Relaxed structures from a DFT study of a Si vacancy near the interface of pseudomorphic Si0.75Ge0.25 on Si(001)

They can include metastable forms and reference structures, such as a clean host or a free molecule. Learned potentials proposed many of the starting structures, and made any amorphous part.

A periodic cell (Ge30Si209, charge -1, net moment 1 μB), relaxed in r2SCAN:
239
Lattice="12.174 0 0 0 12.174 0 0 0 32.9198" pbc="T T T"
Si 7.891 0.587 0.665
Si 11.545 1.843 0.68
Si 3.019 3.023 0.695
Si 6.653 4.266 0.662
Ge 10.313 5.468 0.688
Si 1.807 6.677 0.693
Si 5.446 7.916 0.689
Ge 9.094 9.126 0.689
Ge 0.607 10.3 0.676
Si 4.245 11.556 0.702
Si 2.392 4.845 2.048
Si 6.086 6.094 2.033
Ge 12.173 0.018 2.078
Si 3.643 1.209 2.071
Ge 7.295 2.433 2.066
Si 10.949 3.63 2.087
Si 9.73 7.303 2.1
Si 1.214 8.474 2.096
Si 4.841 9.731 2.076
Si 8.455 10.97 2.071
Si 0.586 4.272 3.446
Ge 4.234 5.492 3.428
Si 7.893 6.701 3.421
Si 1.849 0.606 3.461
Si 5.457 1.792 3.452
Si 9.148 3.023 3.464
Si 11.563 7.89 3.463
Si 3.025 9.131 3.458
Si 6.656 10.347 3.451
Ge 10.291 11.562 3.484
Si 6.08 0 4.833
Ge 8.523 4.875 4.844
Si 12.168 6.076 4.848
Si 3.604 7.316 4.835
Si 7.285 8.511 4.781
Si 10.962 9.707 4.821
Si 2.457 10.972 4.82
Si 9.712 1.241 4.885
Ge 1.2 2.435 4.862
Ge 4.862 3.624 4.869
Si 7.881 0.64 6.22
Si 10.374 5.464 6.246
Si 1.815 6.682 6.221
Ge 5.472 7.884 6.202
Ge 9.126 9.078 6.197
Ge 0.611 10.366 6.219
Si 4.255 11.614 6.199
Si 11.527 1.825 6.266
Si 3.023 3.05 6.279
Si 6.7 4.253 6.259
Si 12.172 0.029 7.642
Si 3.655 1.227 7.619
Si 7.302 2.441 7.62
Si 10.956 3.653 7.637
Si 2.428 4.88 7.623
Si 6.08 6.056 7.625
Si 9.721 7.251 7.618
Si 1.208 8.501 7.583
Ge 4.882 9.787 7.601
Ge 8.537 10.977 7.612
Si 1.834 0.633 8.992
Si 5.477 1.858 8.984
Si 9.126 3.035 9
Si 0.613 4.27 9.003
Si 4.263 5.45 8.992
Si 7.905 6.655 8.979
Ge 11.555 7.919 9.004
Ge 3.006 9.148 9.003
Si 6.711 10.36 9.005
Si 10.375 11.579 9.025
Ge 6.123 0.033 10.384
Si 9.737 1.219 10.374
Si 1.258 2.458 10.364
Si 4.873 3.652 10.388
Si 8.493 4.851 10.361
Si 0.031 6.082 10.389
Ge 3.667 7.276 10.414
Ge 7.323 8.513 10.386
Si 10.959 9.768 10.416
Si 2.385 10.992 10.381
Ge 10.328 5.517 11.743
Si 7.959 0.638 11.798
Ge 11.598 1.805 11.753
Si 3.052 3.062 11.766
Si 6.696 4.266 11.763
Si 1.817 6.682 11.799
Si 5.508 7.883 11.804
Si 9.147 9.172 11.792
Si 0.615 10.351 11.778
Ge 4.23 11.586 11.773
Si 7.335 2.466 13.141
Si 1.253 8.534 13.136
Si 3.624 1.252 13.159
Ge 10.971 3.67 13.185
Si 2.46 4.875 13.158
Si 6.111 6.074 13.171
Si 9.713 7.348 13.153
Ge 4.897 9.723 13.197
Si 8.547 10.988 13.172
Si 0.023 12.146 13.175
Si 1.841 0.586 14.533
Ge 5.489 1.844 14.54
Si 0.662 4.271 14.534
Si 4.278 5.49 14.538
Si 7.924 6.714 14.544
Ge 11.569 7.958 14.524
Si 10.372 11.579 14.543
Si 9.111 3.087 14.552
Si 3.035 9.117 14.565
Si 6.751 10.371 14.57
Ge 9.748 1.253 15.943
Ge 1.247 2.434 15.933
Si 4.889 3.697 15.937
Si 8.541 4.902 15.927
Ge 0.041 6.087 15.944
Si 3.678 7.308 15.922
Si 7.34 8.536 15.926
Si 10.967 9.786 15.94
Si 2.452 10.956 15.917
Si 6.107 12.171 15.94
Si 7.905 0.616 17.325
Si 3.09 3.071 17.317
Si 6.722 4.288 17.29
Si 10.356 5.485 17.32
Si 1.884 6.719 17.326
Si 5.507 7.931 17.282
Si 9.161 9.142 17.306
Si 0.629 10.373 17.294
Si 4.275 11.569 17.289
Si 11.588 1.874 17.358
Si 0.019 0.019 18.668
Si 3.681 1.23 18.656
Si 7.325 2.463 18.667
Si 11.003 3.713 18.729
Si 2.467 4.888 18.685
Si 6.122 6.108 18.654
Si 9.788 7.321 18.68
Si 1.249 8.55 18.667
Si 4.89 9.748 18.658
Si 8.54 10.965 18.67
Si 1.844 0.633 20.018
Si 5.501 1.835 20.027
Si 9.153 3.074 20.04
Si 4.303 5.487 20.017
Si 7.949 6.714 20.021
Si 3.075 9.14 20.032
Si 6.718 10.35 20.027
Si 10.37 11.581 20.03
Si 0.663 4.366 20.114
Si 11.617 7.934 20.057
Si 9.746 1.231 21.384
Si 1.236 2.461 21.385
Si 4.901 3.665 21.386
Si 8.579 4.911 21.404
Si 3.7 7.3 21.381
Si 7.354 8.533 21.389
Si 10.994 9.761 21.403
Si 2.439 10.969 21.383
Si 6.09 12.172 21.384
Si 0.147 6.237 21.547
Si 7.915 0.607 22.737
Si 11.569 1.85 22.736
Si 3.062 3.059 22.74
Si 6.734 4.279 22.743
Si 5.522 7.921 22.718
Si 4.259 11.544 22.74
Si 10.418 5.549 22.771
Si 9.173 9.136 22.756
Si 0.633 10.37 22.762
Si 2.015 6.955 22.98
Si 12.134 0.002 24.089
Si 3.631 1.204 24.086
Si 7.307 2.434 24.093
Si 10.975 3.681 24.099
Si 2.473 4.907 24.083
Si 6.132 6.105 24.099
Si 4.674 9.64 24.08
Si 8.459 10.937 24.095
Si 9.898 7.381 24.159
Si 2.543 8.785 25.044
Si 1.795 0.576 25.443
Si 5.465 1.802 25.436
Si 9.135 3.049 25.446
Si 0.633 4.293 25.448
Si 7.986 6.724 25.44
Si 11.832 8.063 25.434
Si 6.571 10.292 25.408
Si 4.297 5.446 25.456
Si 10.3 11.545 25.457
Si 2.325 10.763 26.613
Si 3.535 7.297 26.685
Si 9.71 1.209 26.803
Si 1.201 2.429 26.791
Si 4.87 3.618 26.808
Si 8.515 4.873 26.802
Si 12.156 6.135 26.783
Si 7.26 8.512 26.787
Si 10.909 9.713 26.817
Si 6.033 12.127 26.78
Si 4.152 11.469 28.045
Si 7.865 0.586 28.143
Si 10.341 5.478 28.149
Si 5.384 7.906 28.074
Si 0.573 10.342 28.138
Si 11.546 1.823 28.157
Si 3.026 3.021 28.154
Si 6.683 4.247 28.157
Si 1.806 6.665 28.155
Si 9.074 9.13 28.161
Si 3.606 1.149 29.46
Si 7.274 2.412 29.514
Si 10.934 3.649 29.52
Si 2.417 4.849 29.518
Si 6.02 6.087 29.47
Si 9.7 7.295 29.504
Si 1.193 8.511 29.498
Si 4.825 9.716 29.471
Si 8.484 10.953 29.522
Si 12.163 12.166 29.508
Si 5.43 1.786 30.849
Si 7.854 6.691 30.841
Si 1.806 0.595 30.875
Si 9.102 3.024 30.873
Si 0.592 4.25 30.879
Si 4.232 5.464 30.879
Si 11.537 7.9 30.855
Si 3.022 9.111 30.863
Si 6.644 10.339 30.855
Si 10.329 11.563 30.863
Si 9.724 1.206 32.244
Si 1.202 2.425 32.24
Si 4.831 3.624 32.227
Si 8.459 4.859 32.204
Si 12.168 6.09 32.226
Si 3.626 7.293 32.246
Si 7.242 8.507 32.213
Si 10.932 9.727 32.202
Si 2.452 10.946 32.222
Si 6.054 12.157 32.236

A periodic cell (Ge30Si209, charge -4), relaxed in r2SCAN:
239
Lattice="12.174 0 0 0 12.174 0 0 0 32.9198" pbc="T T T"
Si 7.912 0.63 0.657
Si 11.556 1.889 0.663
Si 3.026 3.062 0.686
Si 6.667 4.315 0.664
Ge 10.329 5.506 0.684
Si 1.82 6.711 0.69
Si 5.462 7.951 0.687
Ge 9.116 9.16 0.69
Ge 0.622 10.334 0.67
Si 4.26 11.591 0.698
Si 2.397 4.874 2.045
Si 6.099 6.131 2.039
Ge 0.006 0.054 2.066
Si 3.65 1.242 2.062
Ge 7.301 2.468 2.061
Si 10.957 3.661 2.084
Si 9.742 7.334 2.106
Si 1.223 8.503 2.096
Si 4.85 9.761 2.074
Si 8.468 11.005 2.066
Si 5.464 1.813 3.446
Si 0.594 4.293 3.445
Ge 4.243 5.511 3.426
Si 7.905 6.726 3.426
Si 6.67 10.37 3.447
Si 1.859 0.628 3.453
Si 9.157 3.046 3.462
Si 11.575 7.909 3.467
Si 3.036 9.151 3.458
Ge 10.303 11.585 3.483
Si 6.084 0.016 4.83
Ge 8.527 4.89 4.846
Si 12.172 6.089 4.85
Si 3.606 7.33 4.835
Si 7.293 8.53 4.782
Si 10.97 9.723 4.82
Si 2.463 10.988 4.816
Si 9.717 1.257 4.883
Ge 1.204 2.449 4.859
Ge 4.866 3.638 4.869
Si 7.888 0.643 6.219
Si 1.82 6.684 6.223
Ge 5.48 7.886 6.204
Ge 9.136 9.084 6.201
Ge 0.621 10.371 6.222
Si 4.261 11.62 6.199
Si 11.533 1.831 6.268
Si 3.029 3.052 6.282
Si 6.705 4.256 6.264
Si 10.379 5.468 6.253
Si 0 0.03 7.646
Si 3.657 1.226 7.621
Si 7.304 2.439 7.622
Si 10.959 3.651 7.643
Si 2.429 4.877 7.626
Si 6.08 6.051 7.631
Si 9.72 7.248 7.625
Si 1.209 8.497 7.586
Ge 4.881 9.786 7.603
Ge 8.538 10.977 7.619
Si 1.838 0.622 8.996
Si 5.481 1.847 8.986
Si 9.128 3.023 9.003
Si 0.619 4.256 9.008
Si 4.264 5.435 8.997
Si 7.906 6.64 8.985
Ge 11.559 7.905 9.011
Ge 3.007 9.134 9.008
Si 6.713 10.345 9.011
Si 10.38 11.568 9.031
Ge 6.122 0.017 10.389
Si 9.736 1.203 10.378
Si 1.262 2.441 10.373
Si 4.872 3.633 10.396
Si 8.489 4.831 10.368
Si 0.031 6.061 10.397
Ge 3.66 7.254 10.425
Ge 7.313 8.489 10.394
Si 10.954 9.75 10.421
Si 2.381 10.975 10.386
Si 7.959 0.609 11.803
Ge 11.599 1.777 11.76
Si 3.056 3.032 11.783
Si 6.697 4.235 11.775
Ge 10.328 5.485 11.754
Si 1.814 6.648 11.815
Si 5.501 7.849 11.821
Si 9.142 9.141 11.795
Si 0.614 10.321 11.783
Ge 4.226 11.559 11.782
Si 1.245 8.501 13.144
Si 3.626 1.216 13.177
Si 7.334 2.428 13.151
Ge 10.966 3.632 13.201
Si 2.453 4.835 13.178
Si 6.097 6.032 13.187
Si 9.706 7.314 13.158
Ge 4.884 9.69 13.206
Si 8.536 10.95 13.172
Si 0.02 12.111 13.18
Si 1.838 0.54 14.542
Si 7.918 6.673 14.547
Ge 11.563 7.916 14.535
Si 10.365 11.525 14.539
Ge 5.499 1.794 14.562
Si 9.108 3.033 14.566
Si 0.658 4.219 14.557
Si 4.268 5.433 14.565
Si 3.025 9.074 14.578
Si 6.741 10.333 14.574
Ge 9.739 1.18 15.948
Si 8.524 4.853 15.925
Si 3.662 7.258 15.936
Si 7.325 8.496 15.923
Si 2.439 10.91 15.932
Ge 1.236 2.371 15.961
Si 4.872 3.627 15.972
Ge 0.029 6.039 15.956
Si 10.959 9.742 15.952
Si 6.115 12.118 15.972
Si 6.716 4.234 17.303
Si 10.332 5.425 17.318
Si 1.869 6.666 17.345
Si 5.497 7.887 17.283
Si 9.14 9.1 17.304
Si 0.62 10.317 17.318
Si 4.264 11.525 17.299
Si 7.924 0.539 17.368
Si 11.575 1.761 17.373
Si 3.076 2.978 17.365
Si 4.881 9.707 18.649
Si 3.637 1.121 18.735
Si 7.318 2.402 18.675
Si 10.959 3.607 18.684
Si 2.446 4.818 18.691
Si 6.098 6.06 18.656
Si 9.748 7.272 18.657
Si 1.233 8.493 18.691
Si 8.59 10.892 18.741
Si 0.024 12.104 18.739
Si 5.488 1.798 20.03
Si 0.615 4.194 20.045
Si 4.277 5.458 20.026
Si 7.919 6.673 20.02
Si 11.557 7.872 20.032
Si 3.073 9.125 20.035
Si 6.702 10.319 20.02
Si 9.15 2.983 20.053
Si 1.835 0.442 20.165
Si 10.447 11.418 20.164
Si 9.791 1.145 21.41
Si 1.224 2.358 21.405
Si 4.87 3.635 21.38
Si 8.537 4.841 21.382
Si 0.03 6.051 21.368
Si 3.63 7.279 21.366
Si 7.292 8.5 21.383
Si 6.106 12.156 21.381
Si 11.153 9.589 21.602
Si 2.363 10.735 21.609
Si 7.932 0.585 22.741
Si 3.014 3.118 22.74
Si 6.694 4.264 22.733
Si 10.371 5.447 22.732
Si 1.721 6.988 22.715
Si 5.445 7.936 22.727
Si 9.136 9.092 22.713
Si 4.262 11.582 22.719
Si 11.627 1.659 22.798
Si 0.914 9.434 23.406
Si 2.369 5.042 24.014
Si 3.627 1.255 24.078
Si 7.307 2.432 24.083
Si 10.984 3.585 24.071
Si 6.066 6.109 24.076
Si 9.737 7.293 24.096
Si 4.863 9.782 24.102
Si 8.554 10.936 24.093
Si 0.104 11.889 24.099
Si 11.638 8.142 25.206
Si 2.846 9.283 25.21
Si 1.795 0.655 25.445
Si 5.459 1.86 25.43
Si 9.132 3.063 25.436
Si 0.6 4.344 25.407
Si 4.204 5.55 25.405
Si 7.895 6.713 25.433
Si 6.704 10.371 25.436
Si 10.37 11.599 25.452
Si 12.166 6.26 26.648
Si 3.549 7.451 26.648
Si 6.078 0.03 26.791
Si 9.731 1.246 26.796
Si 1.211 2.511 26.771
Si 4.841 3.711 26.764
Si 8.511 4.897 26.785
Si 7.292 8.546 26.793
Si 10.929 9.753 26.779
Si 2.446 11.005 26.773
Si 11.564 1.884 28.137
Si 3.033 3.095 28.142
Si 6.671 4.3 28.135
Si 10.367 5.568 28.073
Si 1.802 6.769 28.079
Si 5.402 7.969 28.072
Si 0.599 10.391 28.117
Si 7.899 0.648 28.151
Si 9.116 9.163 28.155
Si 4.249 11.605 28.154
Si 12.173 0.042 29.489
Si 3.644 1.266 29.507
Si 7.279 2.475 29.506
Si 10.955 3.731 29.47
Si 2.417 4.943 29.466
Si 6.034 6.143 29.462
Si 9.72 7.333 29.497
Si 1.206 8.569 29.485
Si 4.859 9.769 29.494
Si 8.507 10.994 29.512
Si 9.122 3.098 30.841
Si 0.608 4.314 30.846
Si 7.872 6.734 30.835
Si 11.555 7.943 30.846
Si 1.818 0.646 30.865
Si 5.463 1.866 30.882
Si 4.235 5.524 30.857
Si 3.037 9.158 30.859
Si 6.678 10.379 30.866
Si 10.346 11.614 30.855
Si 6.074 0.028 32.236
Si 9.736 1.266 32.218
Si 1.209 2.48 32.217
Si 4.84 3.695 32.234
Si 8.472 4.905 32.2
Si 0.01 6.133 32.217
Si 3.638 7.339 32.242
Si 7.266 8.544 32.216
Si 10.946 9.77 32.191
Si 2.463 10.993 32.214

A periodic cell (Ge30Si209, charge -4), relaxed in r2SCAN:
239
Lattice="12.174 0 0 0 12.174 0 0 0 32.9198" pbc="T T T"
Si 7.879 0.582 0.663
Si 11.538 1.842 0.674
Si 3.015 3.024 0.691
Si 6.646 4.265 0.654
Ge 10.303 5.467 0.68
Si 1.799 6.678 0.687
Si 5.439 7.916 0.683
Ge 9.084 9.124 0.679
Ge 0.602 10.298 0.668
Si 4.24 11.554 0.695
Si 2.386 4.845 2.042
Si 6.081 6.093 2.028
Ge 12.168 0.016 2.073
Si 3.64 1.208 2.065
Ge 7.288 2.433 2.061
Si 10.945 3.629 2.083
Si 9.721 7.303 2.097
Si 1.208 8.472 2.095
Si 4.836 9.73 2.073
Si 8.448 10.966 2.069
Si 5.452 1.792 3.449
Si 0.583 4.272 3.442
Ge 4.229 5.493 3.424
Si 7.887 6.699 3.418
Si 1.847 0.606 3.456
Si 9.145 3.022 3.459
Si 11.555 7.887 3.46
Si 3.021 9.131 3.457
Si 6.653 10.345 3.451
Ge 10.287 11.559 3.483
Si 6.079 0 4.831
Ge 8.52 4.873 4.841
Si 12.165 6.074 4.844
Si 3.6 7.316 4.835
Si 7.284 8.508 4.779
Si 10.961 9.704 4.819
Si 2.458 10.972 4.818
Si 9.712 1.24 4.881
Ge 1.2 2.435 4.859
Ge 4.859 3.624 4.869
Si 7.883 0.639 6.218
Si 10.372 5.462 6.248
Si 1.811 6.68 6.22
Ge 5.473 7.881 6.205
Ge 9.126 9.075 6.199
Ge 0.613 10.365 6.219
Si 4.256 11.615 6.2
Si 11.528 1.825 6.266
Si 3.024 3.049 6.283
Si 6.699 4.251 6.262
Si 0.003 0.03 7.646
Si 3.659 1.228 7.622
Si 7.306 2.44 7.621
Si 10.959 3.651 7.639
Si 2.429 4.88 7.625
Si 6.082 6.052 7.631
Si 9.721 7.248 7.622
Si 1.21 8.499 7.584
Ge 4.886 9.787 7.604
Ge 8.541 10.977 7.617
Si 1.84 0.633 8.996
Si 5.484 1.858 8.987
Si 9.13 3.033 9.002
Si 0.617 4.267 9.005
Si 4.264 5.447 8.996
Si 7.908 6.652 8.983
Ge 11.559 7.917 9.008
Ge 3.009 9.146 9.006
Si 6.717 10.36 9.011
Si 10.381 11.579 9.03
Ge 6.134 0.035 10.391
Si 9.745 1.219 10.378
Si 1.268 2.458 10.369
Si 4.88 3.651 10.395
Si 8.497 4.848 10.366
Si 0.039 6.08 10.393
Ge 3.673 7.274 10.422
Ge 7.328 8.511 10.391
Si 10.965 9.767 10.421
Si 2.393 10.992 10.386
Ge 10.335 5.515 11.75
Si 7.971 0.638 11.808
Ge 11.608 1.803 11.76
Si 3.062 3.06 11.777
Si 6.705 4.263 11.773
Si 1.823 6.679 11.807
Si 5.516 7.882 11.815
Si 9.155 9.171 11.798
Si 0.625 10.348 11.783
Ge 4.239 11.585 11.784
Si 1.264 8.533 13.142
Si 3.638 1.251 13.172
Si 7.348 2.465 13.153
Ge 10.98 3.667 13.196
Si 2.47 4.873 13.168
Si 6.121 6.073 13.179
Si 9.722 7.347 13.159
Ge 4.91 9.722 13.209
Si 8.558 10.985 13.179
Si 0.037 12.142 13.182
Si 1.856 0.58 14.542
Si 0.674 4.268 14.544
Si 4.289 5.491 14.547
Ge 11.58 7.957 14.533
Si 10.386 11.574 14.55
Ge 5.507 1.838 14.557
Si 9.121 3.087 14.566
Si 7.936 6.716 14.553
Si 3.046 9.115 14.574
Si 6.767 10.369 14.583
Ge 1.259 2.428 15.944
Si 4.904 3.699 15.946
Si 8.556 4.909 15.939
Si 3.691 7.307 15.935
Si 7.356 8.536 15.943
Si 2.468 10.952 15.931
Ge 9.759 1.247 15.951
Ge 0.056 6.086 15.955
Si 10.982 9.785 15.953
Si 6.131 12.164 15.964
Si 3.106 3.07 17.323
Si 6.737 4.292 17.299
Si 10.371 5.491 17.337
Si 1.898 6.721 17.341
Si 5.52 7.932 17.297
Si 9.18 9.142 17.325
Si 0.644 10.37 17.31
Si 4.293 11.563 17.304
Si 7.934 0.603 17.355
Si 11.596 1.862 17.367
Si 0.034 0.014 18.684
Si 3.697 1.229 18.663
Si 7.342 2.465 18.672
Si 11.01 3.703 18.728
Si 2.479 4.884 18.692
Si 6.133 6.108 18.668
Si 9.81 7.328 18.705
Si 1.268 8.55 18.689
Si 4.908 9.745 18.679
Si 8.589 10.955 18.715
Si 1.863 0.63 20.021
Si 5.52 1.841 20.028
Si 9.167 3.067 20.048
Si 4.308 5.495 20.032
Si 7.963 6.716 20.033
Si 6.745 10.348 20.044
Si 0.668 4.347 20.107
Si 11.64 7.944 20.091
Si 3.088 9.152 20.058
Si 10.434 11.543 20.098
Si 6.117 0.011 21.386
Si 9.77 1.225 21.392
Si 1.246 2.454 21.384
Si 4.905 3.664 21.392
Si 8.581 4.904 21.411
Si 3.699 7.303 21.404
Si 7.377 8.53 21.412
Si 2.449 10.992 21.4
Si 0.148 6.199 21.531
Si 11.125 9.752 21.523
Si 7.936 0.606 22.744
Si 11.585 1.846 22.744
Si 3.068 3.044 22.745
Si 5.522 7.944 22.735
Si 4.293 11.549 22.729
Si 6.734 4.283 22.751
Si 10.42 5.539 22.774
Si 9.214 9.139 22.77
Si 1.98 6.903 22.97
Si 0.831 10.272 22.962
Si 12.165 -0.001 24.075
Si 3.634 1.192 24.086
Si 7.307 2.432 24.095
Si 10.979 3.674 24.102
Si 2.476 4.885 24.082
Si 6.122 6.113 24.104
Si 4.586 9.637 24.077
Si 8.457 10.928 24.107
Si 9.912 7.371 24.17
Si 2.134 8.827 24.771
Si 5.462 1.806 25.438
Si 9.136 3.044 25.447
Si 7.985 6.722 25.441
Si 6.529 10.281 25.375
Si 10.319 11.541 25.443
Si 1.79 0.6 25.46
Si 0.632 4.293 25.456
Si 4.276 5.48 25.467
Si 11.855 8.019 25.468
Si 3.435 7.384 26.574
Si 2.288 10.757 26.572
Si 9.71 1.197 26.797
Si 1.198 2.442 26.797
Si 4.856 3.632 26.796
Si 8.503 4.866 26.802
Si 12.148 6.109 26.817
Si 7.228 8.512 26.774
Si 10.919 9.711 26.813
Si 6.018 12.115 26.766
Si 5.314 7.897 28.014
Si 4.118 11.461 28.014
Si 7.854 0.578 28.13
Si 1.823 6.669 28.141
Si 9.061 9.125 28.136
Si 0.571 10.358 28.139
Si 11.54 1.821 28.156
Si 3.023 3.03 28.157
Si 6.666 4.247 28.152
Si 10.323 5.465 28.157
Si 3.6 1.141 29.442
Si 5.995 6.102 29.443
Si 4.807 9.708 29.438
Si 7.262 2.407 29.502
Si 10.923 3.64 29.524
Si 2.411 4.857 29.517
Si 9.685 7.297 29.496
Si 1.185 8.511 29.483
Si 8.477 10.947 29.509
Si 12.147 12.166 29.516
Si 5.42 1.781 30.839
Si 7.834 6.692 30.824
Si 11.529 7.901 30.842
Si 3.014 9.11 30.849
Si 6.627 10.331 30.831
Si 1.8 0.597 30.868
Si 9.086 3.019 30.87
Si 0.587 4.25 30.876
Si 4.229 5.466 30.874
Si 10.313 11.565 30.864
Si 9.71 1.205 32.244
Si 1.196 2.424 32.237
Si 4.825 3.622 32.218
Si 8.446 4.862 32.192
Si 12.159 6.091 32.218
Si 3.618 7.295 32.239
Si 7.23 8.507 32.199
Si 10.923 9.725 32.193
Si 2.446 10.944 32.213
Si 6.048 12.149 32.222

A periodic cell (Ge30Si209, charge -4), relaxed in r2SCAN:
239
Lattice="12.174 0 0 0 12.174 0 0 0 32.9198" pbc="T T T"
Si 7.932 0.567 0.662
Si 11.579 1.822 0.668
Si 3.05 2.996 0.681
Si 6.688 4.251 0.658
Ge 10.357 5.448 0.697
Si 1.839 6.655 0.689
Si 5.479 7.897 0.683
Ge 9.133 9.107 0.692
Ge 0.641 10.278 0.67
Si 4.287 11.533 0.686
Si 2.417 4.818 2.038
Si 6.113 6.077 2.031
Si 3.674 1.185 2.058
Ge 7.324 2.415 2.061
Si 10.982 3.604 2.088
Si 9.757 7.284 2.107
Si 1.238 8.451 2.095
Si 4.865 9.711 2.071
Si 8.482 10.951 2.074
Ge 0.026 12.172 2.072
Si 5.479 1.78 3.445
Si 0.612 4.257 3.445
Ge 4.255 5.478 3.422
Si 7.914 6.69 3.422
Si 6.678 10.335 3.45
Si 1.877 0.593 3.453
Si 9.173 3.013 3.462
Si 11.585 7.877 3.468
Si 3.046 9.119 3.456
Ge 10.314 11.553 3.487
Ge 8.536 4.862 4.844
Si 0.008 6.06 4.848
Si 3.614 7.302 4.832
Si 7.3 8.499 4.781
Si 10.978 9.695 4.822
Si 2.473 10.959 4.818
Si 6.093 12.163 4.831
Si 9.727 1.23 4.885
Ge 1.217 2.418 4.859
Ge 4.876 3.61 4.867
Si 7.891 0.635 6.218
Si 1.822 6.677 6.222
Ge 5.481 7.878 6.204
Ge 9.136 9.075 6.201
Ge 0.623 10.365 6.222
Si 4.264 11.612 6.2
Si 11.538 1.823 6.268
Si 3.034 3.044 6.282
Si 6.708 4.248 6.263
Si 10.382 5.461 6.251
Si 12.172 0.027 7.648
Si 3.655 1.223 7.623
Si 7.304 2.436 7.622
Si 10.957 3.649 7.641
Si 2.428 4.874 7.624
Si 6.08 6.049 7.63
Si 9.72 7.247 7.625
Si 1.209 8.495 7.585
Ge 4.882 9.783 7.604
Ge 8.538 10.975 7.62
Si 1.829 0.641 8.998
Si 5.474 1.863 8.986
Si 9.122 3.039 9.003
Si 0.609 4.275 9.005
Si 4.257 5.452 8.993
Si 7.901 6.659 8.985
Ge 11.552 7.925 9.011
Ge 3 9.154 9.008
Si 6.708 10.364 9.012
Si 10.372 11.586 9.034
Ge 6.112 0.039 10.39
Si 9.724 1.225 10.381
Si 1.244 2.466 10.371
Si 4.86 3.655 10.392
Si 8.479 4.854 10.366
Si 0.02 6.085 10.395
Ge 3.652 7.277 10.42
Ge 7.309 8.515 10.394
Si 10.946 9.774 10.425
Si 2.371 11 10.388
Si 7.942 0.65 11.808
Ge 11.578 1.822 11.767
Si 3.034 3.077 11.775
Si 6.679 4.276 11.769
Ge 10.311 5.529 11.752
Si 1.799 6.694 11.808
Si 5.489 7.892 11.813
Si 9.131 9.184 11.802
Si 0.599 10.367 11.79
Ge 4.21 11.602 11.783
Si 1.23 8.547 13.143
Si 3.598 1.269 13.17
Si 7.307 2.477 13.151
Ge 10.938 3.685 13.207
Si 2.435 4.887 13.168
Si 6.084 6.081 13.177
Si 9.689 7.358 13.164
Ge 4.867 9.733 13.2
Si 8.523 10.999 13.182
Si 0.002 12.163 13.189
Si 0.635 4.291 14.548
Si 4.248 5.51 14.549
Si 7.895 6.727 14.549
Ge 11.544 7.978 14.537
Si 1.816 0.612 14.55
Ge 5.457 1.871 14.554
Si 9.067 3.108 14.573
Si 3.006 9.135 14.576
Si 6.717 10.387 14.57
Si 10.344 11.601 14.555
Si 6.07 0.014 15.939
Si 3.639 7.324 15.936
Si 7.296 8.549 15.922
Si 2.418 10.975 15.929
Ge 9.714 1.275 15.961
Ge 1.221 2.463 15.96
Si 4.847 3.724 15.96
Si 8.48 4.921 15.953
Ge 0.009 6.104 15.96
Si 10.937 9.809 15.952
Si 7.857 0.637 17.328
Si 6.652 4.332 17.34
Si 10.31 5.497 17.321
Si 1.847 6.744 17.349
Si 5.469 7.949 17.292
Si 9.112 9.162 17.294
Si 0.598 10.396 17.314
Si 4.242 11.596 17.296
Si 11.556 1.905 17.38
Si 3.055 3.12 17.359
Si 12.169 0.049 18.685
Si 3.648 1.258 18.666
Si 7.274 2.48 18.675
Si 2.417 4.936 18.746
Si 6.01 6.151 18.728
Si 9.721 7.335 18.654
Si 1.208 8.57 18.69
Si 4.855 9.77 18.652
Si 8.501 10.984 18.664
Si 10.97 3.745 18.752
Si 1.823 0.683 20.04
Si 5.451 1.883 20.05
Si 9.114 3.067 20.032
Si 7.897 6.723 20.017
Si 11.538 7.924 20.027
Si 3.054 9.176 20.038
Si 6.681 10.369 20.022
Si 10.334 11.585 20.019
Si 0.602 4.435 20.17
Si 4.166 5.624 20.166
Si 6.069 0.028 21.382
Si 9.737 1.23 21.378
Si 1.21 2.514 21.405
Si 4.815 3.72 21.41
Si 8.5 4.886 21.38
Si 7.308 8.541 21.382
Si 10.976 9.764 21.361
Si 2.408 11 21.368
Si 0.073 6.318 21.607
Si 3.453 7.452 21.603
Si 7.916 0.599 22.732
Si 11.594 1.753 22.738
Si 6.677 4.278 22.741
Si 10.347 5.465 22.714
Si 5.47 7.948 22.715
Si 9.161 9.105 22.723
Si 0.712 10.06 22.708
Si 4.238 11.598 22.736
Si 2.98 3.213 22.8
Si 1.522 7.61 23.406
Si 0.064 12.002 24.012
Si 3.625 1.286 24.072
Si 7.304 2.431 24.082
Si 10.982 3.616 24.077
Si 2.332 5.155 24.1
Si 6.056 6.103 24.092
Si 9.747 7.261 24.101
Si 4.872 9.749 24.096
Si 8.544 10.93 24.077
Si 11.764 7.764 25.211
Si 2.973 8.901 25.205
Si 1.835 0.527 25.406
Si 5.479 1.802 25.435
Si 9.152 3.006 25.43
Si 0.64 4.217 25.444
Si 4.241 5.443 25.45
Si 7.908 6.667 25.434
Si 6.716 10.325 25.433
Si 10.407 11.492 25.406
Si 2.444 10.784 26.645
Si 11.061 9.592 26.653
Si 9.771 1.154 26.768
Si 1.226 2.361 26.77
Si 4.881 3.62 26.792
Si 8.529 4.831 26.791
Si 12.165 6.04 26.775
Si 3.683 7.289 26.776
Si 7.323 8.491 26.793
Si 6.096 12.139 26.785
Si 7.936 0.563 28.133
Si 11.582 1.777 28.144
Si 3.051 2.987 28.134
Si 1.843 6.653 28.116
Si 5.498 7.875 28.15
Si 9.21 9.072 28.079
Si 0.64 10.276 28.078
Si 4.24 11.469 28.075
Si 6.707 4.214 28.153
Si 10.359 5.433 28.15
Si 3.657 1.139 29.465
Si 7.323 2.383 29.506
Si 10.968 3.605 29.511
Si 2.446 4.829 29.487
Si 6.097 6.045 29.508
Si 9.75 7.263 29.496
Si 1.239 8.477 29.484
Si 4.889 9.699 29.493
Si 8.568 10.896 29.467
Si 0.028 12.103 29.467
Si 1.84 0.556 30.849
Si 5.482 1.766 30.849
Si 11.583 7.871 30.846
Si 6.725 10.31 30.84
Si 10.377 11.527 30.845
Si 9.141 2.998 30.874
Si 0.63 4.225 30.862
Si 4.266 5.436 30.867
Si 7.921 6.664 30.861
Si 3.066 9.086 30.857
Si 9.764 1.172 32.229
Si 1.234 2.392 32.218
Si 4.868 3.601 32.221
Si 8.511 4.831 32.215
Si 0.033 6.06 32.218
Si 3.66 7.265 32.239
Si 7.287 8.483 32.215
Si 10.968 9.696 32.193
Si 2.487 10.92 32.213
Si 6.111 12.128 32.222
